Relaxed point defects in Ti3V2Si3 (P63/mcm)

Each is one defect in a periodic cell, named by the atoms that it adds and removes. Nearby atoms may have rearranged, and its site needn't be the most stable one. Unless it was free, the lattice is the bulk crystal's, which may come from another functional.

One Ti vacancy (Si36Ti35V24), relaxed in PBEsol:
95
Lattice="0 0 -9.7787 0 -12.594 0 -10.9067 6.297 0" pbc="T T T"
V -10.889 -2.115 -9.77
V -10.889 2.115 -9.77
Ti -0.897 -11.08 -8.556
Si -2.179 -8.819 -8.556
Ti -4.532 -7.818 -8.556
Si -6.649 -6.297 -8.556
Ti -1.844 -6.297 -8.556
Ti -4.532 -4.776 -8.556
Si -9.423 -3.893 -8.556
Si -2.179 -3.775 -8.556
Si -5.817 -2.517 -8.556
Ti -8.187 -1.577 -8.556
Ti -0.897 -1.514 -8.556
Si -10.173 0 -8.556
Ti -5.508 0 -8.556
Si -2.923 0 -8.556
Ti -8.187 1.577 -8.556
Si -5.817 2.517 -8.556
Si -9.423 3.893 -8.556
V -3.634 -10.494 -7.334
V -7.252 -4.177 -7.323
V -10.889 -2.115 -7.343
V -3.634 -2.1 -7.334
V -10.889 2.115 -7.343
V -7.252 4.177 -7.323
Si -8.015 -6.297 -6.173
Si -1.454 -10.078 -6.116
Si -5.085 -8.806 -6.111
Ti -2.74 -7.837 -6.116
Ti -5.441 -6.297 -6.119
Si -0.72 -6.297 -6.12
Ti -10.029 -4.763 -6.096
Ti -2.74 -4.757 -6.116
Si -5.085 -3.788 -6.111
Si -8.722 -2.523 -6.096
Si -1.454 -2.516 -6.116
Ti -6.375 -1.554 -6.112
Ti -9.046 0 -6.118
Si -4.371 0 -6.115
Ti -1.791 0 -6.107
Ti -6.375 1.554 -6.112
Si -8.722 2.523 -6.096
Ti -10.029 4.763 -6.096
V -7.271 -8.385 -4.885
V -7.271 -4.209 -4.885
V -10.904 -2.103 -4.892
V -3.639 -2.101 -4.889
V -10.904 2.103 -4.892
V -3.639 2.101 -4.889
Ti -0.892 -11.052 -3.667
Si -2.181 -8.813 -3.667
Ti -4.523 -7.836 -3.667
Ti -9.112 -6.297 -3.667
Si -6.543 -6.297 -3.667
Ti -1.849 -6.297 -3.667
Ti -4.523 -4.758 -3.667
Si -9.451 -3.784 -3.667
Si -2.181 -3.781 -3.667
Si -5.82 -2.522 -3.667
Ti -8.16 -1.543 -3.667
Ti -0.892 -1.542 -3.667
Si -10.176 0 -3.667
Ti -5.494 0 -3.667
Si -2.91 0 -3.667
Ti -8.16 1.543 -3.667
Si -5.82 2.522 -3.667
Si -9.451 3.784 -3.667
V -7.271 -8.385 -2.449
V -7.271 -4.209 -2.449
V -10.904 -2.103 -2.442
V -3.639 -2.101 -2.445
V -10.904 2.103 -2.442
V -3.639 2.101 -2.445
Si -1.454 -10.078 -1.218
Si -5.085 -8.806 -1.223
Ti -2.74 -7.837 -1.218
Si -8.015 -6.297 -1.161
Ti -5.441 -6.297 -1.215
Si -0.72 -6.297 -1.214
Ti -10.029 -4.763 -1.238
Ti -2.74 -4.757 -1.218
Si -5.085 -3.788 -1.223
Si -8.722 -2.523 -1.238
Si -1.454 -2.516 -1.218
Ti -6.375 -1.554 -1.222
Ti -9.046 0 -1.216
Si -4.371 0 -1.219
Ti -1.791 0 -1.227
Ti -6.375 1.554 -1.222
Si -8.722 2.523 -1.238
Ti -10.029 4.763 -1.238
V -3.634 -10.494 0
V -7.252 -4.177 -0.011
V -3.634 -2.1 0
V -7.252 4.177 -0.011

One V vacancy (Si36Ti36V23), relaxed in PBEsol:
95
Lattice="0 0 -9.7787 0 -12.594 0 -10.9067 6.297 0" pbc="T T T"
V -3.636 -2.099 -9.775
Si -2.138 -8.809 -8.576
Ti -4.514 -7.855 -8.556
Ti -9.118 -6.279 -8.556
Si -6.533 -6.297 -8.569
Si -2.173 -3.773 -8.555
Si -9.479 -3.744 -8.576
Si -5.817 -2.529 -8.555
Si -10.196 -0.04 -8.576
Si -2.917 0.005 -8.555
Ti -8.181 1.54 -8.556
Si -5.822 2.509 -8.569
Si -9.458 3.787 -8.569
Ti -0.903 -11.068 -8.532
Ti -1.863 -6.278 -8.532
Ti -4.511 -4.759 -8.548
Ti -8.142 -1.545 -8.532
Ti -0.894 -1.527 -8.548
Ti -5.501 -0.011 -8.548
V 0 -8.396 -7.364
V -3.644 -10.489 -7.332
V -7.272 -4.208 -7.332
V -3.636 -2.099 -7.329
V -10.897 2.103 -7.332
V -7.271 4.198 -7.341
Si -1.447 -10.075 -6.109
Si -5.091 -8.817 -6.111
Ti -2.748 -7.846 -6.111
Si -7.997 -6.298 -6.111
Ti -5.411 -6.3 -6.116
Si -0.73 -6.303 -6.109
Ti -10.01 -4.754 -6.111
Ti -2.739 -4.75 -6.115
Si -5.086 -3.784 -6.11
Si -8.729 -2.513 -6.109
Si -1.451 -2.513 -6.11
Ti -6.38 -1.551 -6.115
Ti -9.056 0.005 -6.111
Si -4.369 0 -6.11
Ti -1.789 0.003 -6.115
Ti -6.386 1.539 -6.116
Si -8.725 2.521 -6.111
Ti -10.016 4.761 -6.116
V 0 -8.396 -4.889
V -7.272 -4.198 -4.889
V 0 -4.199 -4.889
V -3.636 -2.099 -4.886
V -3.635 2.099 -4.889
V -7.271 4.198 -4.893
Ti -0.897 -11.051 -3.668
Si -2.178 -8.81 -3.669
Ti -4.527 -7.848 -3.664
Ti -9.118 -6.294 -3.664
Si -6.537 -6.297 -3.669
Ti -1.85 -6.292 -3.668
Ti -4.52 -4.758 -3.662
Si -9.459 -3.778 -3.669
Si -2.181 -3.776 -3.668
Si -5.815 -2.52 -3.668
Ti -8.159 -1.549 -3.668
Ti -0.89 -1.536 -3.662
Si -10.176 -0.006 -3.669
Ti -5.496 -0.003 -3.662
Si -2.91 -0.001 -3.668
Ti -8.168 1.547 -3.664
Si -5.82 2.513 -3.669
Si -9.456 3.784 -3.669
V 0 -8.396 -2.415
V -7.263 -4.192 -2.447
V -0.009 -4.194 -2.447
V -3.636 -2.099 -2.438
V -3.634 2.089 -2.447
V -7.271 4.198 -2.449
Si -1.427 -10.041 -1.202
Si -5.09 -8.826 -1.223
Ti -2.765 -7.842 -1.247
Si -7.989 -6.292 -1.223
Ti -5.405 -6.308 -1.231
Si -0.711 -6.337 -1.202
Ti -10.004 -4.771 -1.247
Ti -2.726 -4.757 -1.222
Si -5.085 -3.788 -1.209
Si -8.768 -2.512 -1.202
Si -1.449 -2.51 -1.209
Ti -6.392 -1.558 -1.222
Ti -9.044 0.019 -1.247
Si -4.373 0 -1.209
Ti -1.788 0.018 -1.222
Ti -6.396 1.538 -1.231
Si -8.734 2.524 -1.223
Ti -10.013 4.77 -1.231
V -3.604 -10.477 0
V -7.303 -4.18 0
V 0 -4.235 0
V -7.271 4.198 -0.004

One Si vacancy (Si35Ti36V24), relaxed in PBEsol:
95
Lattice="0 0 -9.7787 0 -12.594 0 -10.9067 6.297 0" pbc="T T T"
V -10.9 -2.112 -9.773
V -10.9 2.112 -9.773
Ti -0.88 -11.072 -8.556
Si -2.194 -8.818 -8.556
Ti -4.556 -7.813 -8.556
Ti -8.783 -6.297 -8.556
Ti -1.861 -6.297 -8.556
Ti -4.556 -4.781 -8.556
Si -9.433 -3.82 -8.556
Si -2.194 -3.776 -8.556
Si -5.828 -2.527 -8.556
Ti -8.175 -1.557 -8.556
Ti -0.88 -1.522 -8.556
Si -10.18 0 -8.556
Ti -5.51 0 -8.556
Si -2.917 0 -8.556
Ti -8.175 1.557 -8.556
Si -5.828 2.527 -8.556
Si -9.433 3.82 -8.556
V -7.256 -8.378 -7.328
V -7.256 -4.216 -7.328
V -10.9 -2.112 -7.34
V -3.646 -2.102 -7.335
V -10.9 2.112 -7.34
V -3.646 2.102 -7.335
Si -1.454 -10.08 -6.12
Si -5.085 -8.8 -6.11
Ti -2.745 -7.835 -6.112
Si -7.987 -6.297 -6.074
Ti -5.429 -6.297 -6.104
Si -0.726 -6.297 -6.119
Ti -10.023 -4.77 -6.112
Ti -2.745 -4.759 -6.112
Si -5.085 -3.794 -6.11
Si -8.723 -2.528 -6.116
Si -1.454 -2.514 -6.12
Ti -6.376 -1.56 -6.115
Ti -9.049 0 -6.117
Si -4.376 0 -6.115
Ti -1.799 0 -6.107
Ti -6.376 1.56 -6.115
Si -8.723 2.528 -6.116
Ti -10.023 4.77 -6.112
V 0 -8.398 -4.891
V -7.266 -4.188 -4.883
V 0 -4.196 -4.891
V -3.634 -2.099 -4.891
V -3.634 2.099 -4.891
V -7.266 4.188 -4.883
Ti -0.893 -11.052 -3.667
Si -2.183 -8.812 -3.667
Ti -4.528 -7.838 -3.667
Ti -9.132 -6.297 -3.667
Si -6.549 -6.297 -3.667
Ti -1.85 -6.297 -3.667
Ti -4.528 -4.756 -3.667
Si -9.455 -3.779 -3.667
Si -2.183 -3.782 -3.667
Si -5.813 -2.514 -3.667
Ti -8.16 -1.545 -3.667
Ti -0.893 -1.542 -3.667
Si -10.174 0 -3.667
Ti -5.495 0 -3.667
Si -2.912 0 -3.667
Ti -8.16 1.545 -3.667
Si -5.813 2.514 -3.667
Si -9.455 3.779 -3.667
V -7.266 -4.188 -2.451
V -7.266 4.188 -2.451
V 0 -8.398 -2.443
V 0 -4.196 -2.443
V -3.634 -2.099 -2.444
V -3.634 2.099 -2.444
Si -7.987 -6.297 -1.26
Si -1.454 -10.08 -1.214
Si -5.085 -8.8 -1.224
Ti -2.745 -7.835 -1.222
Ti -5.429 -6.297 -1.23
Si -0.726 -6.297 -1.215
Ti -10.023 -4.77 -1.222
Ti -2.745 -4.759 -1.222
Si -5.085 -3.794 -1.224
Si -8.723 -2.528 -1.218
Si -1.454 -2.514 -1.214
Ti -6.376 -1.56 -1.219
Ti -9.049 0 -1.217
Si -4.376 0 -1.219
Ti -1.799 0 -1.227
Ti -6.376 1.56 -1.219
Si -8.723 2.528 -1.218
Ti -10.023 4.77 -1.222
V -7.256 -8.378 -0.006
V -7.256 -4.216 -0.006
V -3.646 -2.102 0
V -3.646 2.102 0
